Relaxed structures from a DFT study of Zr on In's site at the coherent twin boundary on (111) in InAs (F-43m)

They can include metastable forms and reference structures, such as a clean host or a free molecule. Learned potentials proposed many of the starting structures, and made any amorphous part.

A guest at one site (As120In119Zr, charge +1), relaxed in r2SCAN:
240
Lattice="12.9594 -7.4821 0 0 14.9643 0 0 0 35.287" pbc="T T T"
As 6.484 -3.743 2.63
As 10.799 -3.74 2.637
As 4.326 -0.004 2.632
As 8.643 -0.003 2.63
As 2.159 3.749 2.632
As 6.48 3.742 2.637
As 10.794 3.739 2.63
As 0 7.488 2.63
As 4.319 7.488 2.63
As 8.635 7.479 2.63
As 12.952 7.478 2.632
As 2.16 11.223 2.637
In 6.489 -1.252 3.506
In 2.16 -1.245 3.488
In 10.805 -1.244 3.509
In 0.002 2.493 3.489
In 4.318 2.494 3.488
In 8.639 2.488 3.51
In 12.954 2.498 3.509
In 2.16 6.246 3.506
In 6.474 6.238 3.509
In 10.79 6.23 3.506
In 4.325 9.98 3.51
In 8.64 9.97 3.509
As 8.64 -4.987 6.157
As 6.486 -1.251 6.153
As 2.159 -1.219 6.173
As 10.799 -1.246 6.157
As 0.023 2.481 6.174
As 4.296 2.481 6.173
As 8.639 2.495 6.157
As 2.16 6.243 6.153
As 6.48 6.235 6.157
As 10.792 6.231 6.153
As 0.001 9.977 6.157
As 4.32 9.977 6.157
In 4.344 -2.504 7.061
In 8.645 -2.496 7.058
Zr 2.159 1.248 7.063
In 6.501 1.232 7.061
In 10.8 1.248 7.057
In 0.002 5.017 7.062
In 4.317 5.016 7.062
In 8.634 4.985 7.058
In 12.935 4.977 7.063
In 2.161 8.736 7.058
In 6.48 8.729 7.057
In 10.776 8.714 7.062
As 4.325 -2.498 9.707
As 8.639 -2.493 9.706
As 2.16 1.247 9.673
As 6.486 1.245 9.708
As 10.8 1.247 9.705
As -0.001 4.994 9.708
As 4.322 4.994 9.708
As 8.641 4.988 9.707
As 12.955 4.984 9.709
As 2.161 8.728 9.707
As 6.481 8.729 9.705
As 10.794 8.727 9.708
In 8.634 -4.984 10.596
In 12.934 -4.973 10.599
In 6.483 -1.249 10.598
In 10.793 -1.244 10.596
In 4.347 2.509 10.599
In 8.646 2.498 10.596
In 2.16 6.238 10.598
In 6.487 6.239 10.596
In 10.797 6.234 10.598
In 0.001 9.969 10.596
In 4.32 9.969 10.596
In 2.161 13.687 10.599
As 8.641 -4.989 13.233
As 2.161 -1.243 13.234
As 6.484 -1.249 13.234
As 10.802 -1.246 13.233
As 0.005 2.492 13.234
As 4.317 2.492 13.234
As 8.641 2.493 13.233
As 2.161 6.238 13.235
As 6.48 6.236 13.233
As 10.798 6.233 13.235
As 0 9.977 13.233
As 4.323 9.977 13.233
In 6.482 -3.742 14.12
In 10.798 -3.74 14.114
In 4.326 -0.003 14.118
In 8.642 0 14.12
In 2.161 3.747 14.118
In 6.483 3.742 14.114
In 10.8 3.74 14.12
In 0 7.484 14.12
In 4.321 7.483 14.12
In 8.639 7.482 14.12
In 12.955 7.479 14.118
In 2.161 11.22 14.114
As 6.482 -3.742 16.759
As 10.803 -3.743 16.755
As 0.001 0 16.757
As 4.321 0 16.757
As 8.641 -0.001 16.759
As 2.161 3.741 16.757
As 6.479 3.74 16.755
As 10.8 3.741 16.759
As 0.001 7.483 16.759
As 4.321 7.483 16.759
As 8.64 7.481 16.759
As 2.161 11.225 16.755
In 10.8 -6.236 17.64
In 4.321 -2.495 17.64
In 8.642 -2.495 17.64
In 2.161 1.247 17.64
In 6.481 1.246 17.64
In 10.8 1.247 17.642
In 0.001 4.988 17.64
In 4.32 4.988 17.64
In 8.639 4.987 17.64
In 2.161 8.731 17.64
In 6.48 8.729 17.642
In 0 12.47 17.64
As 10.8 -6.235 20.282
As 4.32 -2.494 20.282
As 8.641 -2.495 20.281
As 2.16 1.247 20.282
As 6.48 1.247 20.282
As 10.8 1.247 20.283
As 0.001 4.987 20.282
As 4.32 4.987 20.282
As 8.639 4.987 20.282
As 2.16 8.73 20.282
As 6.48 8.729 20.283
As 0.001 12.47 20.282
In 8.64 -4.989 21.163
In 2.16 -1.247 21.163
In 6.48 -1.248 21.162
In 10.8 -1.248 21.163
In 0 2.493 21.163
In 4.32 2.493 21.163
In 8.639 2.493 21.163
In 2.16 6.235 21.162
In 6.479 6.234 21.163
In 10.799 6.234 21.162
In 0 9.976 21.163
In 4.32 9.976 21.163
As 8.64 -4.989 23.806
As 2.16 -1.247 23.806
As 6.48 -1.248 23.804
As 10.8 -1.248 23.806
As 0 2.493 23.806
As 4.319 2.493 23.806
As 8.639 2.493 23.806
As 2.16 6.235 23.805
As 6.479 6.235 23.806
As 10.799 6.234 23.805
As 0 9.976 23.806
As 4.32 9.976 23.806
In 6.479 -3.742 24.69
In 10.799 -3.742 24.689
In -0.001 -0.001 24.69
In 4.32 -0.001 24.69
In 8.639 -0.001 24.69
In 2.159 3.741 24.69
In 6.479 3.74 24.689
In 10.799 3.74 24.69
In 0 7.481 24.69
In 4.319 7.481 24.69
In 8.639 7.481 24.69
In 2.159 11.223 24.689
As 6.48 -3.741 27.344
As 10.8 -3.741 27.344
As 0 0 27.345
As 4.32 0 27.345
As 8.64 0 27.344
As 2.16 3.741 27.345
As 6.479 3.741 27.344
As 10.799 3.741 27.344
As 0 7.482 27.344
As 4.32 7.482 27.344
As 8.64 7.482 27.344
As 2.16 11.223 27.344
In 8.64 -4.988 28.22
In 2.16 -1.247 28.221
In 6.481 -1.247 28.222
In 10.8 -1.247 28.22
In 0 2.494 28.221
In 4.32 2.494 28.221
In 8.64 2.494 28.22
In 2.16 6.236 28.222
In 6.48 6.235 28.22
In 10.799 6.235 28.222
In 0 9.977 28.22
In 4.32 9.977 28.22
As 8.64 -4.989 30.867
As 2.16 -1.247 30.868
As 6.481 -1.248 30.869
As 10.8 -1.247 30.867
As 0 2.494 30.868
As 4.319 2.494 30.868
As 8.639 2.494 30.867
As 2.16 6.236 30.869
As 6.479 6.235 30.867
As 10.798 6.234 30.869
As 0 9.977 30.867
As 4.319 9.977 30.867
In 10.799 -6.235 31.743
In 4.32 -2.494 31.742
In 8.642 -2.495 31.744
In 2.16 1.247 31.742
In 6.48 1.247 31.742
In 10.8 1.247 31.741
In 0 4.988 31.742
In 4.32 4.988 31.743
In 8.638 4.987 31.744
In 2.16 8.731 31.744
In 6.48 8.729 31.741
In 0 12.47 31.743
As 4.321 -2.494 34.393
As 8.643 -2.496 34.395
As 2.159 1.247 34.393
As 6.48 1.246 34.393
As 10.799 1.247 34.39
As 0 4.99 34.393
As 4.319 4.99 34.393
As 8.636 4.986 34.395
As 12.957 4.988 34.394
As 2.16 8.733 34.395
As 6.479 8.729 34.39
As 10.798 8.728 34.393
In 6.482 -3.742 35.266
In 10.804 -3.743 35.268
In -0.001 0 35.263
In 4.32 0 35.264
In 8.642 -0.001 35.266
In 2.16 3.742 35.263
In 6.476 3.739 35.269
In 10.797 3.74 35.266
In 0 7.485 35.266
In 4.32 7.485 35.266
In 8.637 7.481 35.266
In 2.16 11.228 35.269

A guest at one site (As120In119Zr, charge +1), relaxed in r2SCAN:
240
Lattice="12.9594 -7.4821 0 0 14.9643 0 0 0 35.287" pbc="T T T"
As 6.481 -3.739 2.635
As 10.801 -3.742 2.635
As -0.001 -0.001 2.633
As 4.32 0 2.634
As 8.641 -0.001 2.633
As 2.16 3.741 2.634
As 6.48 3.741 2.634
As 10.799 3.74 2.635
As 0.002 7.482 2.635
As 4.32 7.483 2.633
As 8.638 7.482 2.635
As 2.159 11.225 2.635
In 8.64 -4.988 3.509
In 2.16 -1.245 3.508
In 6.481 -1.245 3.508
In 10.802 -1.248 3.507
In 0.002 2.493 3.508
In 4.32 2.494 3.506
In 8.639 2.492 3.508
In 2.163 6.235 3.508
In 6.478 6.235 3.508
In 10.799 6.234 3.507
In 0.001 9.976 3.509
In 4.321 9.978 3.507
As 8.64 -4.988 6.159
As 12.955 -4.986 6.162
As 6.481 -1.252 6.162
As 10.8 -1.247 6.156
As 4.32 2.494 6.162
As 8.645 2.496 6.162
As 2.156 6.238 6.162
As 6.485 6.238 6.162
As 10.8 6.235 6.156
As 0 9.976 6.159
As 4.32 9.976 6.156
As 2.16 13.712 6.162
In 8.645 -2.496 7.041
In 12.956 -2.492 7.042
In 2.152 1.243 7.022
In 6.488 1.243 7.022
In 10.804 1.245 7.041
In 4.321 4.998 7.022
In 8.644 4.99 7.041
In 12.956 4.987 7.041
In 2.161 8.734 7.041
In 6.48 8.734 7.041
In 10.797 8.727 7.041
In 4.321 12.466 7.041
As 8.644 -2.495 9.698
As 12.955 -2.49 9.698
As 10.802 1.244 9.698
As 2.166 1.25 9.712
As 6.473 1.251 9.712
As 4.32 4.981 9.712
As 8.646 4.992 9.698
As 12.956 4.988 9.698
As 2.161 8.733 9.698
As 6.479 8.733 9.698
As 10.798 8.726 9.698
As 4.321 12.464 9.698
Zr 4.32 2.494 10.54
In 8.64 -4.988 10.593
In 12.931 -4.973 10.599
In 6.482 -1.28 10.599
In 10.796 -1.245 10.595
In 8.669 2.509 10.599
In 10.804 6.238 10.596
In 2.133 6.253 10.599
In 6.508 6.252 10.599
In 0 9.977 10.593
In 4.32 9.971 10.595
In 2.159 13.684 10.6
As 8.64 -4.988 13.232
As 12.955 -4.994 13.235
As 6.488 -1.248 13.235
As 10.803 -1.249 13.234
As 4.32 2.494 13.164
As 8.645 2.488 13.235
As 2.163 6.242 13.235
As 6.477 6.242 13.235
As 10.797 6.234 13.234
As 0 9.976 13.232
As 4.32 9.98 13.234
As 2.153 13.716 13.236
In 10.795 -3.74 14.123
In 4.32 -0.02 14.112
In 8.647 -0.004 14.125
In 12.956 0.003 14.122
In 10.804 3.742 14.122
In 2.143 3.751 14.112
In 6.497 3.751 14.113
In 4.32 7.491 14.125
In 8.643 7.485 14.122
In 12.952 7.478 14.125
In 2.159 11.218 14.122
In 6.481 11.218 14.122
As 4.32 0.007 16.749
As 2.166 3.737 16.749
As 6.473 3.737 16.75
As 6.482 -3.74 16.76
As 10.8 -3.743 16.76
As 8.643 -0.002 16.762
As 10.799 3.739 16.76
As 0.002 7.483 16.76
As 4.32 7.486 16.762
As 8.637 7.483 16.76
As 12.956 7.48 16.762
As 2.158 11.225 16.76
In 4.32 -2.493 17.637
In 8.641 -2.495 17.647
In 2.156 1.245 17.64
In 6.483 1.245 17.641
In 10.801 1.246 17.647
In 0.001 4.987 17.637
In 4.319 4.992 17.641
In 8.638 4.987 17.637
In 12.957 4.987 17.647
In 2.16 8.731 17.647
In 6.48 8.731 17.647
In 10.797 8.728 17.647
As 4.32 -2.49 20.278
As 8.641 -2.495 20.286
As 2.16 1.247 20.28
As 6.479 1.247 20.28
As 10.8 1.246 20.286
As 0.003 4.986 20.278
As 4.32 4.987 20.28
As 8.636 4.986 20.278
As 12.958 4.987 20.286
As 2.16 8.73 20.286
As 6.479 8.73 20.286
As 10.798 8.728 20.286
In 8.639 -4.988 21.169
In 2.159 -1.247 21.165
In 6.48 -1.247 21.165
In 10.802 -1.249 21.164
In 0 2.493 21.165
In 4.319 2.494 21.165
In 8.639 2.493 21.165
In 2.16 6.235 21.165
In 6.478 6.235 21.165
In 10.796 6.233 21.164
In -0.001 9.976 21.169
In 4.319 9.98 21.164
As 8.639 -4.989 23.809
As 2.159 -1.247 23.806
As 6.479 -1.247 23.806
As 10.801 -1.248 23.806
As 0 2.493 23.806
As 4.319 2.494 23.806
As 8.638 2.493 23.806
As 2.16 6.234 23.806
As 6.479 6.234 23.806
As 10.797 6.234 23.806
As -0.001 9.976 23.809
As 4.319 9.978 23.806
In 6.479 -3.741 24.694
In 10.799 -3.742 24.694
In 4.319 0 24.693
In 8.64 -0.001 24.691
In 2.159 3.74 24.693
In 6.478 3.74 24.693
In 10.798 3.74 24.694
In 0 7.481 24.694
In 4.319 7.483 24.691
In 8.638 7.481 24.694
In 12.957 7.481 24.691
In 2.159 11.223 24.694
As 6.479 -3.741 27.346
As 10.8 -3.741 27.346
As -0.001 -0.001 27.345
As 4.32 0 27.346
As 8.64 0 27.345
As 2.16 3.741 27.346
As 6.479 3.741 27.346
As 10.799 3.741 27.346
As 0 7.482 27.346
As 4.32 7.482 27.345
As 8.639 7.482 27.346
As 2.16 11.223 27.346
In 8.64 -4.988 28.224
In 2.16 -1.247 28.224
In 6.48 -1.247 28.224
In 10.8 -1.247 28.225
In 0 2.494 28.224
In 4.32 2.494 28.224
In 8.64 2.494 28.224
In 2.161 6.235 28.224
In 6.479 6.235 28.224
In 10.8 6.235 28.225
In 0 9.976 28.224
In 4.32 9.976 28.225
As 8.639 -4.988 30.87
As 2.159 -1.247 30.87
As 6.48 -1.247 30.87
As 10.799 -1.247 30.87
As 0 2.493 30.87
As 4.319 2.494 30.869
As 8.639 2.493 30.87
As 2.16 6.235 30.87
As 6.479 6.235 30.87
As 10.799 6.235 30.87
As 0 9.976 30.87
As 4.319 9.976 30.87
In 10.799 -6.235 31.747
In 4.32 -2.494 31.746
In 8.64 -2.494 31.747
In 2.16 1.247 31.746
In 6.48 1.247 31.746
In 10.8 1.247 31.747
In 0 4.988 31.746
In 4.32 4.988 31.746
In 8.64 4.988 31.746
In 2.16 8.729 31.747
In 6.48 8.729 31.747
In 0 12.47 31.747
As 10.799 -6.236 34.396
As 4.32 -2.494 34.395
As 8.641 -2.495 34.396
As 2.16 1.247 34.395
As 6.48 1.247 34.395
As 10.8 1.246 34.396
As 0 4.988 34.395
As 4.32 4.988 34.395
As 8.639 4.988 34.395
As 2.16 8.73 34.396
As 6.48 8.73 34.396
As -0.001 12.47 34.396
In 6.48 -3.74 35.271
In 10.801 -3.742 35.271
In 0 0 35.27
In 4.32 0 35.27
In 8.64 0 35.27
In 2.16 3.741 35.27
In 6.48 3.741 35.27
In 10.799 3.74 35.271
In 0.002 7.482 35.271
In 4.32 7.482 35.27
In 8.639 7.482 35.271
In 2.16 11.225 35.271

A guest at one site (As120In119Zr, charge +1), relaxed in r2SCAN:
240
Lattice="12.9594 -7.4821 0 0 14.9643 0 0 0 35.287" pbc="T T T"
As 6.48 -3.741 2.632
As 10.801 -3.741 2.632
As 4.32 0.024 2.647
As 8.647 -0.004 2.628
As 2.181 3.73 2.646
As 6.459 3.729 2.647
As 10.799 3.742 2.632
As 0 7.482 2.632
As 4.32 7.49 2.628
As 8.64 7.481 2.632
As 12.952 7.478 2.628
As 2.161 11.224 2.632
In 8.64 -4.988 3.526
In 12.937 -5.004 3.532
In 6.505 -1.258 3.53
In 10.806 -1.25 3.526
Zr 4.32 2.495 3.523
In 8.663 2.478 3.531
In 10.794 6.232 3.527
In 2.163 6.263 3.531
In 6.477 6.263 3.532
In 0.001 9.977 3.527
In 4.321 9.983 3.527
In 2.135 13.706 3.532
As 4.321 2.495 6.137
As 8.64 -4.987 6.166
As 12.956 -4.982 6.169
As 6.478 -1.253 6.168
As 10.798 -1.245 6.165
As 8.645 2.5 6.168
As 2.154 6.237 6.168
As 6.488 6.237 6.169
As 10.802 6.237 6.165
As 0.001 9.977 6.166
As 4.321 9.975 6.165
As 2.163 13.712 6.169
In 8.645 -2.496 7.06
In 12.953 -2.489 7.064
In 2.137 1.234 7.064
In 6.506 1.233 7.064
In 10.805 1.246 7.06
In 4.321 5.018 7.064
In 8.648 4.993 7.064
In 12.957 4.986 7.061
In 2.161 8.735 7.06
In 6.481 8.735 7.06
In 10.796 8.728 7.061
In 4.321 12.463 7.064
As 10.799 -6.235 9.707
As 8.64 -2.494 9.707
As 12.958 -2.492 9.709
As 2.162 1.249 9.707
As 6.478 1.249 9.707
As 10.8 1.247 9.707
As 4.32 4.986 9.707
As 8.642 4.99 9.709
As 2.16 8.73 9.707
As 6.48 8.73 9.707
As 0 12.47 9.708
As 4.32 12.468 9.709
In 8.64 -4.988 10.593
In 12.956 -4.986 10.591
In 6.479 -1.25 10.591
In 10.797 -1.246 10.594
In 4.32 2.494 10.594
In 8.643 2.496 10.591
In 2.157 6.237 10.591
In 6.483 6.237 10.591
In 10.802 6.237 10.594
In 0 9.976 10.593
In 4.32 9.974 10.594
In 2.16 13.714 10.591
As 8.64 -4.988 13.231
As 2.16 -1.245 13.23
As 6.481 -1.245 13.23
As 10.8 -1.247 13.232
As 0.002 2.493 13.23
As 4.32 2.495 13.231
As 8.639 2.493 13.23
As 2.162 6.235 13.23
As 6.479 6.235 13.23
As 10.8 6.235 13.232
As 0.001 9.977 13.231
As 4.32 9.977 13.232
In 6.48 -3.74 14.113
In 10.8 -3.741 14.113
In 0 0 14.115
In 4.32 -0.001 14.113
In 8.64 0 14.115
In 2.159 3.742 14.113
In 6.481 3.742 14.113
In 10.799 3.741 14.113
In 0.001 7.482 14.113
In 4.32 7.483 14.115
In 8.639 7.482 14.113
In 2.16 11.224 14.113
As 6.48 -3.74 16.755
As 10.8 -3.741 16.755
As 0 0 16.756
As 4.32 0 16.755
As 8.64 0 16.756
As 2.16 3.741 16.755
As 6.48 3.741 16.755
As 10.799 3.741 16.755
As 0.001 7.482 16.755
As 4.32 7.482 16.756
As 8.639 7.482 16.755
As 2.16 11.224 16.755
In 10.799 -6.235 17.636
In 4.32 -2.494 17.636
In 8.64 -2.494 17.636
In 2.16 1.247 17.636
In 6.479 1.247 17.636
In 10.8 1.247 17.636
In 0 4.988 17.636
In 4.32 4.988 17.636
In 8.639 4.988 17.636
In 2.16 8.729 17.636
In 6.48 8.73 17.636
In -0.001 12.47 17.636
As 10.799 -6.235 20.28
As 4.32 -2.494 20.28
As 8.64 -2.494 20.28
As 2.16 1.247 20.28
As 6.479 1.247 20.28
As 10.8 1.247 20.28
As 0 4.988 20.28
As 4.32 4.988 20.28
As 8.639 4.988 20.28
As 2.16 8.729 20.28
As 6.48 8.729 20.28
As 0 12.47 20.28
In 8.639 -4.989 21.159
In 2.159 -1.247 21.159
In 6.479 -1.247 21.159
In 10.799 -1.247 21.158
In -0.001 2.493 21.159
In 4.319 2.494 21.159
In 8.639 2.493 21.159
In 2.16 6.235 21.159
In 6.479 6.235 21.159
In 10.799 6.235 21.158
In -0.001 9.976 21.159
In 4.319 9.976 21.158
As 8.639 -4.989 23.804
As 2.159 -1.247 23.804
As 6.48 -1.247 23.804
As 10.799 -1.248 23.803
As 0 2.493 23.804
As 4.319 2.493 23.804
As 8.639 2.493 23.804
As 2.16 6.235 23.804
As 6.479 6.235 23.804
As 10.799 6.235 23.803
As 0 9.976 23.804
As 4.319 9.976 23.803
In 6.479 -3.742 24.685
In 10.799 -3.742 24.685
In 4.319 -0.001 24.686
In 8.639 -0.001 24.687
In 2.159 3.74 24.686
In 6.479 3.74 24.686
In 10.798 3.74 24.685
In -0.001 7.481 24.685
In 4.319 7.482 24.687
In 8.639 7.481 24.685
In 2.159 11.223 24.685
In -0.001 14.963 24.687
As 6.48 -3.741 27.342
As 10.8 -3.742 27.342
As 4.32 -0.001 27.343
As 8.641 -0.001 27.344
As 2.16 3.741 27.343
As 6.48 3.741 27.343
As 10.799 3.74 27.342
As 0.001 7.482 27.342
As 4.32 7.483 27.344
As 8.639 7.482 27.342
As 2.16 11.223 27.342
As -0.001 14.963 27.344
In 8.64 -4.988 28.216
In 2.16 -1.247 28.217
In 6.48 -1.247 28.217
In 10.802 -1.248 28.218
In 0 2.494 28.217
In 4.32 2.494 28.216
In 8.64 2.494 28.217
In 2.161 6.235 28.217
In 6.48 6.235 28.217
In 10.798 6.234 28.219
In 0.001 9.976 28.216
In 4.32 9.978 28.219
As 8.64 -4.989 30.864
As 12.958 -4.99 30.867
As 6.482 -1.248 30.867
As 10.803 -1.249 30.868
As 4.32 2.494 30.866
As 8.641 2.492 30.867
As 2.16 6.236 30.867
As 6.479 6.236 30.867
As 10.796 6.233 30.868
As 0 9.976 30.864
As 4.32 9.98 30.868
As 2.158 13.716 30.867
In 4.32 -2.49 31.742
In 8.642 -2.496 31.74
In 2.16 1.246 31.736
In 6.481 1.246 31.736
In 10.802 1.245 31.74
In 0.004 4.986 31.742
In 4.32 4.988 31.736
In 8.636 4.985 31.742
In 12.958 4.986 31.74
In 2.16 8.732 31.74
In 6.48 8.732 31.74
In 10.797 8.728 31.74
As 4.32 -2.495 34.397
As 8.645 -2.496 34.39
As 2.153 1.243 34.391
As 6.487 1.243 34.391
As 10.804 1.244 34.39
As -0.001 4.988 34.397
As 4.32 4.996 34.391
As 8.64 4.988 34.397
As 12.955 4.986 34.391
As 2.161 8.734 34.39
As 6.479 8.734 34.39
As 10.795 8.726 34.39
In 4.32 0.002 35.248
In 2.162 3.74 35.247
In 6.478 3.74 35.248
In 6.486 -3.737 35.27
In 10.801 -3.748 35.27
In 8.649 -0.005 35.267
In 10.799 3.734 35.27
In 0.007 7.485 35.27
In 4.32 7.493 35.267
In 8.634 7.485 35.27
In 12.951 7.477 35.266
In 2.155 11.227 35.27

A guest at one site (As120In119Zr, charge +1), relaxed in r2SCAN:
240
Lattice="12.9594 -7.4821 0 0 14.9643 0 0 0 35.287" pbc="T T T"
As 6.48 -3.741 2.634
As 10.8 -3.741 2.634
As 0 0 2.634
As 4.32 0 2.634
As 8.64 0 2.636
As 2.161 3.741 2.634
As 6.48 3.741 2.634
As 10.8 3.741 2.634
As 0 7.482 2.634
As 4.32 7.482 2.636
As 8.64 7.483 2.634
As 2.16 11.223 2.634
In 8.64 -4.988 3.509
In 2.161 -1.247 3.507
In 6.48 -1.247 3.51
In 10.801 -1.247 3.51
In 0.001 2.495 3.507
In 4.321 2.494 3.509
In 8.64 2.495 3.51
In 2.16 6.235 3.51
In 6.481 6.235 3.51
In 10.8 6.235 3.507
In 0.001 9.977 3.509
In 4.32 9.977 3.51
As 8.639 -4.987 6.158
As 2.16 -1.246 6.157
As 6.479 -1.247 6.16
As 10.801 -1.248 6.159
As 0.001 2.494 6.157
As 4.321 2.495 6.158
As 8.641 2.496 6.16
As 2.16 6.234 6.159
As 6.482 6.236 6.16
As 10.801 6.236 6.157
As 0.001 9.976 6.158
As 4.32 9.978 6.16
In 10.8 -6.234 7.033
In 4.318 -2.492 7.039
In 8.64 -2.493 7.037
In 2.161 1.248 7.034
In 6.482 1.248 7.037
In 10.8 1.247 7.037
In 0.001 4.986 7.039
In 4.322 4.989 7.037
In 8.643 4.99 7.039
In 2.161 8.729 7.037
In 6.48 8.73 7.037
In 0.001 12.47 7.034
As 10.793 -6.23 9.698
As 4.321 -2.494 9.703
As 8.635 -2.492 9.697
As 10.801 1.242 9.697
As 2.168 1.251 9.698
As 6.484 1.251 9.697
As 0 4.99 9.703
As 4.325 4.99 9.697
As 8.639 4.988 9.704
As 2.16 8.724 9.697
As 6.476 8.733 9.697
As 0 12.462 9.698
In 8.63 -4.983 10.574
In 10.794 -1.25 10.576
In 2.158 -1.246 10.551
In 6.479 -1.24 10.576
In 0 2.492 10.551
In 4.329 2.5 10.573
In 8.646 2.491 10.576
In 2.165 6.232 10.576
In 6.48 6.242 10.576
In 10.801 6.237 10.552
In 0 9.966 10.573
In 4.314 9.973 10.576
As 8.633 -4.984 13.221
As 2.141 -1.235 13.237
As 6.48 -1.248 13.223
As 10.8 -1.246 13.223
As 0 2.472 13.236
As 4.327 2.498 13.221
As 8.639 2.495 13.224
As 2.159 6.235 13.224
As 6.481 6.235 13.223
As 10.819 6.246 13.237
As 0.001 9.969 13.221
As 4.32 9.977 13.223
In 6.474 -3.738 14.119
In 10.775 -3.729 14.123
Zr 0 0 14.105
In 4.343 0.016 14.123
In 8.64 0 14.118
In 6.485 3.745 14.119
In 10.802 3.713 14.123
In 2.185 3.753 14.123
In 0 7.476 14.119
In 4.32 7.482 14.118
In 8.617 7.498 14.123
In 2.158 11.196 14.123
As 0 -0.001 16.724
As 6.482 -3.743 16.759
As 10.802 -3.735 16.761
As 4.324 -0.006 16.761
As 8.639 0 16.758
As 2.157 3.747 16.761
As 6.477 3.739 16.759
As 10.792 3.74 16.761
As 0 7.484 16.759
As 4.319 7.482 16.758
As 8.635 7.476 16.762
As 2.167 11.222 16.761
In 10.777 -6.222 17.649
In 8.635 -2.492 17.648
In 6.483 1.248 17.648
In 10.798 1.242 17.648
In 2.182 1.26 17.649
In 4.323 4.99 17.648
In 2.16 8.724 17.648
In 6.475 8.73 17.648
In 0 12.443 17.65
In 4.326 -2.499 17.651
In -0.001 4.996 17.651
In 8.632 4.984 17.651
As 10.803 -6.238 20.284
As 4.322 -2.497 20.288
As 8.641 -2.494 20.287
As 2.155 1.244 20.284
As 6.479 1.245 20.287
As 10.797 1.247 20.287
As -0.001 4.991 20.288
As 4.317 4.988 20.287
As 8.636 4.986 20.288
As 2.161 8.73 20.286
As 6.479 8.727 20.287
As -0.001 12.474 20.284
In 8.637 -4.988 21.167
In 2.164 -1.251 21.169
In 6.481 -1.248 21.173
In 10.798 -1.246 21.173
In -0.001 2.499 21.17
In 4.32 2.494 21.167
In 8.637 2.492 21.173
In 2.159 6.236 21.173
In 6.477 6.234 21.173
In 10.794 6.232 21.169
In -0.001 9.974 21.167
In 4.32 9.974 21.173
As 8.641 -4.99 23.806
As 2.158 -1.248 23.808
As 6.48 -1.248 23.811
As 10.799 -1.247 23.811
As -0.001 2.493 23.808
As 4.316 2.492 23.806
As 8.638 2.493 23.811
As 2.159 6.235 23.811
As 6.478 6.234 23.811
As 10.799 6.235 23.807
As -0.001 9.978 23.806
As 4.32 9.975 23.811
In 10.799 -3.742 24.697
In 4.319 -0.002 24.697
In 8.638 -0.001 24.7
In 12.958 0.001 24.697
In 2.158 3.741 24.697
In 6.476 3.739 24.697
In 10.797 3.74 24.697
In 4.318 7.481 24.7
In 8.638 7.48 24.697
In 12.958 7.481 24.697
In 2.159 11.222 24.697
In 6.48 11.221 24.697
As 6.48 -3.742 27.347
As 10.799 -3.742 27.347
As -0.001 -0.001 27.347
As 4.319 -0.001 27.347
As 8.639 -0.001 27.349
As 2.159 3.74 27.347
As 6.478 3.74 27.347
As 10.799 3.741 27.347
As -0.001 7.483 27.347
As 4.319 7.482 27.349
As 8.639 7.482 27.347
As 2.159 11.223 27.347
In 8.64 -4.989 28.229
In 2.16 -1.247 28.228
In 6.479 -1.248 28.228
In 10.8 -1.247 28.228
In 0 2.494 28.228
In 4.319 2.494 28.229
In 8.639 2.494 28.228
In 2.159 6.235 28.228
In 6.48 6.234 28.228
In 10.799 6.235 28.228
In 0 9.976 28.229
In 4.32 9.976 28.228
As 8.639 -4.989 30.872
As 2.159 -1.247 30.871
As 6.479 -1.248 30.871
As 10.799 -1.248 30.871
As -0.001 2.494 30.871
As 4.319 2.494 30.872
As 8.639 2.494 30.871
As 2.159 6.235 30.871
As 6.479 6.235 30.871
As 10.799 6.235 30.871
As -0.001 9.976 30.872
As 4.319 9.976 30.871
In 10.799 -6.235 31.75
In 4.319 -2.494 31.75
In 8.639 -2.494 31.75
In 2.16 1.247 31.75
In 6.48 1.247 31.75
In 10.799 1.247 31.75
In 0 4.988 31.75
In 4.32 4.988 31.75
In 8.64 4.988 31.75
In 2.16 8.729 31.75
In 0 12.47 31.75
In 6.479 8.729 31.75
As 10.799 -6.235 34.396
As 4.32 -2.494 34.396
As 8.639 -2.494 34.396
As 2.16 1.247 34.396
As 6.48 1.247 34.396
As 10.799 1.247 34.396
As 0 4.988 34.396
As 4.32 4.988 34.396
As 8.64 4.988 34.396
As 2.16 8.729 34.396
As 6.479 8.729 34.396
As 0 12.47 34.396
In 6.48 -3.741 35.273
In 10.8 -3.741 35.272
In 0 0 35.272
In 4.32 0 35.272
In 8.64 0 35.275
In 2.16 3.741 35.272
In 6.48 3.741 35.273
In 10.8 3.741 35.272
In 0 7.482 35.273
In 4.32 7.482 35.275
In 8.64 7.482 35.272
In 2.16 11.223 35.272
